Relaxed structures: Fm-3m BaF2(111) on Pm-3m PbTiO3(110)

5 cells of BaF2(111) on 4 of PbTiO3(110), with [1-21] along [001]; the film is strained by +4.2% and +2.1% in the plane and −2.6% along its normal. The learned potential PET-MAD placed the film on the substrate, for up to three pairs of terminations. DFT then relaxed up to 6 Å on each side of the interface, with the rest of the substrate held and the rest of the film rigid, and the same atoms of each slab alone.

The interface (30 Ba, 60 F, 84 O, 28 Pb and 28 Ti atoms), relaxed in r2SCAN+rVV10:
230
Lattice="-7.8592 0 0 -3.9296 -11.1145 0 0 0 53.76" pbc="T T F"
O -9.811 -7.281 6.953
O -5.882 -7.281 6.953
O -5.882 -1.724 6.953
O -1.952 -1.724 6.953
Pb -7.841 -6.163 7.412
Pb -3.912 -6.163 7.412
Pb -7.841 -0.605 7.412
Pb -3.912 -0.605 7.412
O -7.85 -8.257 8.408
O -3.921 -8.257 8.408
O -7.85 -2.7 8.408
O -3.921 -2.7 8.408
Ti -9.809 -8.277 8.587
Ti -5.879 -8.277 8.587
Ti -5.879 -2.72 8.587
Ti -1.95 -2.72 8.587
O -9.815 -9.889 9.563
O -5.886 -9.889 9.563
O -5.886 -4.332 9.563
O -1.956 -4.332 9.563
O -9.826 -7.032 9.86
O -5.897 -7.032 9.86
O -5.897 -1.474 9.86
O -1.967 -1.474 9.86
Ti -9.736 -10.966 11.063
Ti -5.807 -10.966 11.063
Ti -9.736 -5.409 11.063
Ti -5.807 -5.409 11.063
O -7.867 -5.603 11.202
O -3.938 -5.603 11.202
O -7.867 -0.045 11.202
O -3.938 -0.045 11.202
Pb -7.815 -8.081 11.279
Pb -3.885 -8.081 11.279
Pb -7.815 -2.523 11.279
Pb -3.885 -2.523 11.279
O -9.824 -9.725 12.522
O -5.894 -9.725 12.522
O -9.824 -6.947 12.522
O -5.894 -6.947 12.522
O -5.894 -4.168 12.522
O -1.965 -4.168 12.522
O -5.894 -1.389 12.522
O -1.965 -1.389 12.522
Ti -9.824 -8.336 13.911
O -7.859 -8.336 13.911
Ti -5.894 -8.336 13.911
O -3.93 -8.336 13.911
Pb -7.859 -5.557 13.911
Pb -3.93 -5.557 13.911
O -7.859 -2.779 13.911
Ti -5.894 -2.779 13.911
O -3.93 -2.779 13.911
Ti -1.965 -2.779 13.911
Pb -3.93 0 13.911
Pb 0 0 13.911
O -9.824 -9.725 15.3
O -5.894 -9.725 15.3
O -9.824 -6.947 15.3
O -5.894 -6.947 15.3
O -5.894 -4.168 15.3
O -1.965 -4.168 15.3
O -5.894 -1.389 15.3
O -1.965 -1.389 15.3
Pb -7.859 -8.336 16.69
Pb -3.93 -8.336 16.69
O -7.859 -5.557 16.69
Ti -5.894 -5.557 16.69
O -3.93 -5.557 16.69
Ti -1.965 -5.557 16.69
Pb -7.859 -2.779 16.69
Pb -3.93 -2.779 16.69
Ti -5.894 0 16.69
O -3.93 0 16.69
Ti -1.965 0 16.69
O 0 0 16.69
O -9.824 -9.725 18.079
O -5.894 -9.725 18.079
O -9.824 -6.947 18.079
O -5.894 -6.947 18.079
O -5.894 -4.168 18.079
O -1.965 -4.168 18.079
O -5.894 -1.389 18.079
O -1.965 -1.389 18.079
Ti -9.824 -8.336 19.468
O -7.859 -8.336 19.468
Ti -5.894 -8.336 19.468
O -3.93 -8.336 19.468
Pb -7.859 -5.557 19.468
Pb -3.93 -5.557 19.468
O -7.859 -2.779 19.468
Ti -5.894 -2.779 19.468
O -3.93 -2.779 19.468
Ti -1.965 -2.779 19.468
Pb -3.93 0 19.468
Pb 0 0 19.468
O -9.852 -6.959 20.815
O -5.865 -6.995 20.845
O -5.948 -1.426 20.844
O -1.888 -1.419 20.823
O -9.824 -9.753 20.892
O -5.882 -9.762 20.862
O -5.904 -4.185 20.921
O -1.947 -4.175 20.906
Pb -3.994 -8.14 22.143
Pb -7.833 -2.601 22.095
Ti -5.967 -11.038 22.24
O -7.856 -5.706 22.212
O -3.927 -0.14 22.151
Ti -9.798 -11.005 22.282
Pb -7.798 -8.167 22.266
O -3.925 -5.617 22.289
Ti -5.95 -5.482 22.341
Ti -1.962 -5.475 22.273
Pb -3.974 -2.668 22.252
O -7.836 -0.086 22.354
O -9.864 -7.109 23.487
O -5.827 -7.135 23.532
O -1.938 -1.555 23.505
O -5.893 -1.534 23.539
O -5.912 -9.95 23.714
O -9.758 -9.961 23.816
O -1.952 -4.446 23.831
O -5.924 -4.439 23.856
Pb -4.039 -10.984 24.821
Ti -9.864 -8.243 24.855
O -3.952 -3.017 24.869
Ti -1.851 -2.727 24.858
Ti -5.944 -2.65 24.944
O -3.899 -8.614 24.963
O -7.847 -8.277 24.994
Pb -3.967 -5.386 25.02
Ti -5.849 -8.246 25.056
O -7.851 -2.942 25.076
Pb -3.857 -0.292 25.632
Pb -7.912 -5.991 25.696
O -9.896 -7.138 26.29
O -5.816 -6.983 26.315
O -2.118 -1.641 26.278
F -5.859 -9.743 26.414
O -5.771 -1.616 26.397
F -3.921 -4.403 27.722
F -7.899 -10.954 27.977
F -7.904 -6.308 28.11
Ba -6.722 -8.655 28.665
Ba -6.497 -0.132 28.719
Ba -2.659 -6.483 28.756
Ba -6.378 -4.274 28.766
Ba -2.552 -2.125 28.779
F -7.84 -2.209 28.93
F -5.119 -10.666 29.457
F -9.323 -8.801 29.457
F -5.193 -6.626 29.562
F -9.341 -4.403 29.611
F -5.057 -2.141 29.633
F -10.433 -11.027 31.333
F -6.603 -8.756 31.313
F -6.491 -4.357 31.332
F -2.615 -6.577 31.408
F -2.578 -2.059 31.431
Ba -5.202 -10.977 32.14
Ba -9.163 -8.784 32.175
Ba -5.219 -6.572 32.207
Ba -9.135 -4.317 32.19
Ba -5.203 -2.107 32.23
F -7.823 -10.998 33.02
F -3.893 -8.775 33.02
F -7.823 -6.553 33.02
F -3.893 -4.33 33.02
F -7.823 -2.107 33.02
F -5.216 -10.996 34.827
F -9.146 -8.774 34.827
F -5.216 -6.551 34.827
F -9.146 -4.328 34.827
F -5.216 -2.105 34.827
Ba -7.829 -10.997 35.655
Ba -3.899 -8.774 35.655
Ba -7.829 -6.551 35.655
Ba -3.899 -4.329 35.655
Ba -7.829 -2.106 35.655
F -10.443 -10.998 36.482
F -6.513 -8.775 36.482
F -2.583 -6.553 36.482
F -6.513 -4.33 36.482
F -2.583 -2.107 36.482
F -7.836 -10.996 38.289
F -3.906 -8.774 38.289
F -7.836 -6.551 38.289
F -3.906 -4.328 38.289
F -7.836 -2.105 38.289
Ba -10.449 -10.997 39.117
Ba -6.519 -8.774 39.117
Ba -2.59 -6.551 39.117
Ba -6.519 -4.329 39.117
Ba -2.59 -2.106 39.117
F -5.203 -10.998 39.944
F -9.133 -8.775 39.944
F -5.203 -6.553 39.944
F -9.133 -4.33 39.944
F -5.203 -2.107 39.944
F -10.456 -10.996 41.751
F -6.526 -8.774 41.751
F -2.596 -6.551 41.751
F -6.526 -4.328 41.751
F -2.596 -2.105 41.751
Ba -5.215 -10.997 42.593
Ba -9.145 -8.774 42.593
Ba -5.215 -6.551 42.593
Ba -9.145 -4.328 42.593
Ba -5.215 -2.106 42.593
F -7.821 -10.995 43.439
F -3.891 -8.772 43.439
F -7.821 -6.549 43.439
F -3.891 -4.326 43.439
F -7.821 -2.103 43.439
F -5.213 -10.997 45.208
F -9.143 -8.774 45.208
F -5.213 -6.551 45.208
F -9.143 -4.329 45.208
F -5.213 -2.106 45.208
Ba -7.83 -10.999 46.044
Ba -3.9 -8.777 46.044
Ba -7.83 -6.554 46.044
Ba -3.9 -4.331 46.044
Ba -7.83 -2.108 46.044
F -10.443 -10.995 46.77
F -6.513 -8.772 46.77
F -2.584 -6.549 46.77
F -6.513 -4.327 46.77
F -2.584 -2.104 46.77

The strained slab of Fm-3m BaF2(111) alone (30 Ba and 60 F atoms), relaxed in r2SCAN+rVV10:
90
Lattice="-7.8592 0 0 -3.9296 -11.1145 0 0 0 32" pbc="T T F"
F -7.822 -11.01 6.62
F -3.892 -8.786 6.618
F -7.818 -6.562 6.616
F -3.892 -4.339 6.616
F -7.82 -2.116 6.621
Ba -10.444 -11.007 7.343
Ba -6.513 -8.787 7.344
Ba -2.582 -6.562 7.345
Ba -6.511 -4.341 7.342
Ba -2.584 -2.115 7.344
F -5.196 -11.008 8.178
F -9.124 -8.784 8.178
F -5.193 -6.561 8.179
F -9.121 -4.341 8.179
F -5.19 -2.118 8.18
F -10.445 -11.002 9.944
F -6.512 -8.78 9.942
F -6.515 -4.335 9.946
F -2.583 -2.111 9.947
F -2.581 -6.564 9.95
Ba -5.197 -11.004 10.794
Ba -9.128 -8.778 10.792
Ba -5.197 -6.558 10.792
Ba -9.127 -4.335 10.793
Ba -5.197 -2.112 10.792
F -7.807 -11.003 11.634
F -3.878 -8.78 11.634
F -7.807 -6.557 11.634
F -3.878 -4.334 11.634
F -7.807 -2.111 11.634
F -5.2 -11.001 13.441
F -9.13 -8.778 13.441
F -5.2 -6.555 13.441
F -9.13 -4.332 13.441
F -5.2 -2.109 13.441
Ba -7.813 -11.002 14.269
Ba -3.884 -8.779 14.269
Ba -7.813 -6.556 14.269
Ba -3.884 -4.333 14.269
Ba -7.813 -2.11 14.269
F -10.427 -11.003 15.097
F -6.497 -8.78 15.097
F -2.568 -6.557 15.097
F -6.497 -4.334 15.097
F -2.568 -2.111 15.097
F -7.82 -11.001 16.903
F -3.89 -8.778 16.903
F -7.82 -6.555 16.903
F -3.89 -4.332 16.903
F -7.82 -2.109 16.903
Ba -10.433 -11.002 17.731
Ba -6.503 -8.779 17.731
Ba -2.574 -6.556 17.731
Ba -6.503 -4.333 17.731
Ba -2.574 -2.11 17.731
F -5.188 -11.003 18.558
F -9.117 -8.78 18.558
F -5.188 -6.557 18.558
F -9.117 -4.334 18.558
F -5.188 -2.111 18.558
F -10.44 -11.001 20.365
F -6.51 -8.778 20.365
F -2.581 -6.555 20.365
F -6.51 -4.332 20.365
F -2.581 -2.109 20.365
Ba -5.2 -11.002 21.208
Ba -9.129 -8.779 21.208
Ba -5.2 -6.556 21.208
Ba -9.129 -4.333 21.208
Ba -5.2 -2.11 21.208
F -7.805 -10.999 22.053
F -3.876 -8.777 22.053
F -7.805 -6.554 22.053
F -3.876 -4.331 22.053
F -7.805 -2.108 22.053
F -5.197 -11.002 23.822
F -9.127 -8.779 23.822
F -5.197 -6.556 23.822
F -9.127 -4.333 23.822
F -5.197 -2.11 23.822
Ba -7.814 -11.004 24.659
Ba -3.884 -8.781 24.659
Ba -7.814 -6.558 24.659
Ba -3.884 -4.335 24.659
Ba -7.814 -2.112 24.659
F -10.427 -11 25.384
F -6.497 -8.777 25.384
F -2.568 -6.554 25.384
F -6.497 -4.331 25.384
F -2.568 -2.108 25.384
